Relaxed structures: C2/m Hf2Te(001) on Fm-3m Cu(100)

2 cells of Hf2Te(001) on 9 of Cu(100), with [010] along [011]; the film is strained by +5.0% and −3.5% in the plane and −0.2% along its normal. The learned potential PET-MAD placed the film on the substrate, for up to three pairs of terminations. DFT then relaxed up to 6 Å on each side of the interface, with the rest of the substrate held and the rest of the film rigid, and the same atoms of each slab alone.

The interface (63 Cu, 32 Hf and 16 Te atoms), relaxed in r2SCAN+rVV10:
111
Lattice="-7.5718 0 0 -2.5239 -7.5718 0 0 0 43.2" pbc="T T F"
Cu -7.572 -5.049 6.503
Cu -5.048 -5.049 6.503
Cu -2.524 -5.049 6.503
Cu -7.572 -2.525 6.503
Cu -5.048 -2.525 6.503
Cu -2.524 -2.525 6.503
Cu -5.048 -0.001 6.503
Cu -2.524 -0.001 6.503
Cu 0 -0.001 6.503
Cu -8.834 -6.311 8.221
Cu -6.311 -6.311 8.221
Cu -3.787 -6.311 8.221
Cu -6.311 -3.787 8.221
Cu -3.787 -3.787 8.221
Cu -1.263 -3.787 8.221
Cu -6.311 -1.263 8.221
Cu -3.787 -1.263 8.221
Cu -1.263 -1.263 8.221
Cu -7.571 -7.571 9.999
Cu -5.047 -7.571 9.999
Cu -2.523 -7.571 9.999
Cu -7.571 -5.047 9.999
Cu -5.047 -5.047 9.999
Cu -2.523 -5.047 9.999
Cu -7.571 -2.523 9.999
Cu -5.047 -2.523 9.999
Cu -2.523 -2.523 9.999
Cu -8.834 -6.31 11.753
Cu -6.31 -6.31 11.753
Cu -3.786 -6.31 11.753
Cu -6.31 -3.786 11.753
Cu -3.786 -3.786 11.753
Cu -1.262 -3.786 11.753
Cu -6.31 -1.262 11.753
Cu -3.786 -1.262 11.753
Cu -1.262 -1.262 11.753
Cu -7.559 -5.057 13.535
Cu -5.05 -5.059 13.546
Cu -2.539 -5.059 13.53
Cu -7.569 -2.509 13.526
Cu -5.042 -2.52 13.538
Cu -2.533 -2.5 13.531
Cu -5.035 -0.008 13.543
Cu -0.014 -0.008 13.541
Cu -5.043 -7.567 13.553
Cu -1.267 -3.766 15.24
Cu -8.84 -6.335 15.28
Cu -6.298 -3.786 15.312
Cu -3.793 -3.79 15.311
Cu -6.311 -1.264 15.324
Cu -6.286 -6.325 15.362
Cu -3.809 -6.324 15.371
Cu -3.77 -1.242 15.369
Cu -1.275 -1.234 15.37
Cu -2.502 -5.06 17
Cu -7.603 -5.049 16.978
Cu -7.592 -7.55 17.108
Cu -7.58 -2.524 17.05
Cu -5.043 -2.49 17.06
Cu -2.513 -2.533 17.068
Cu -7.553 -0.002 17.139
Cu -5.06 -5.067 17.164
Cu -5.054 -7.556 17.309
Hf -6.722 -6.052 19.313
Hf -3.468 -6.067 19.312
Te -8.804 -3.968 19.253
Te -4.984 -3.64 19.425
Te -6.45 -0.439 19.932
Te -2.636 -0.683 20.115
Hf -6.894 -3.173 21.474
Hf -3.029 -3.222 21.5
Hf -8.863 -5.634 21.845
Hf -5.138 -5.648 21.887
Hf -4.606 -0.522 22.267
Hf -0.746 -0.507 22.281
Hf -4.961 -3.151 23.808
Hf -1.175 -3.151 23.808
Hf -6.974 -5.606 24.209
Hf -3.188 -5.606 24.209
Hf -6.471 -0.455 24.632
Hf -2.685 -0.455 24.632
Te -6.876 -3.096 26.052
Te -3.09 -3.096 26.052
Te -7.063 -7.396 26.763
Te -3.277 -7.396 26.763
Hf -8.874 -5.195 26.775
Hf -5.088 -5.195 26.775
Hf -6.983 -6.088 29.331
Hf -3.198 -6.088 29.331
Te -8.796 -3.887 29.344
Te -5.01 -3.887 29.344
Te -6.458 -0.615 30.056
Te -2.672 -0.615 30.056
Hf -6.865 -3.259 31.477
Hf -3.079 -3.259 31.477
Hf -8.885 -5.677 31.897
Hf -5.099 -5.677 31.897
Hf -4.587 -0.56 32.3
Hf -0.801 -0.56 32.3
Hf -4.987 -3.089 33.833
Hf -1.202 -3.089 33.833
Hf -6.979 -5.54 34.188
Hf -3.193 -5.54 34.188
Hf -6.468 -0.41 34.653
Hf -2.682 -0.41 34.653
Te -6.91 -3.007 36.145
Te -3.124 -3.007 36.145
Hf -8.874 -5.158 36.438
Hf -5.088 -5.158 36.438
Te -7.037 -7.252 36.862
Te -3.251 -7.252 36.862

The strained slab of C2/m Hf2Te(001) alone (32 Hf and 16 Te atoms), relaxed in r2SCAN+rVV10:
48
Lattice="-7.5718 0 0 -2.5239 -7.5718 0 0 0 30.72" pbc="T T F"
Te -8.82 -3.912 6.553
Te -5.034 -3.914 6.553
Hf -6.998 -6.026 6.957
Hf -3.209 -6.026 6.956
Te -6.439 -0.603 7.297
Te -2.653 -0.601 7.297
Hf -6.864 -3.207 8.759
Hf -3.078 -3.207 8.759
Hf -8.902 -5.639 9.207
Hf -5.115 -5.639 9.208
Hf -4.58 -0.493 9.57
Hf -0.794 -0.493 9.57
Hf -4.968 -3.065 11.114
Hf -1.182 -3.065 11.114
Hf -6.981 -5.519 11.514
Hf -3.195 -5.519 11.514
Hf -6.478 -0.368 11.937
Hf -2.692 -0.368 11.937
Te -6.883 -3.009 13.357
Te -3.097 -3.009 13.357
Te -7.07 -7.309 14.068
Te -3.284 -7.309 14.068
Hf -8.881 -5.108 14.08
Hf -5.095 -5.108 14.08
Hf -6.99 -6.001 16.636
Hf -3.204 -6.001 16.636
Te -8.803 -3.8 16.649
Te -5.017 -3.8 16.649
Te -6.465 -0.528 17.361
Te -2.679 -0.528 17.361
Hf -6.872 -3.172 18.782
Hf -3.086 -3.172 18.782
Hf -8.892 -5.59 19.203
Hf -5.106 -5.59 19.203
Hf -4.593 -0.473 19.605
Hf -0.808 -0.473 19.605
Hf -4.994 -3.002 21.139
Hf -1.208 -3.002 21.139
Hf -6.986 -5.453 21.493
Hf -3.2 -5.453 21.493
Hf -6.475 -0.323 21.958
Hf -2.689 -0.323 21.958
Te -6.917 -2.92 23.45
Te -3.131 -2.92 23.45
Hf -8.881 -5.071 23.743
Hf -5.095 -5.071 23.743
Te -7.044 -7.165 24.167
Te -3.258 -7.165 24.167
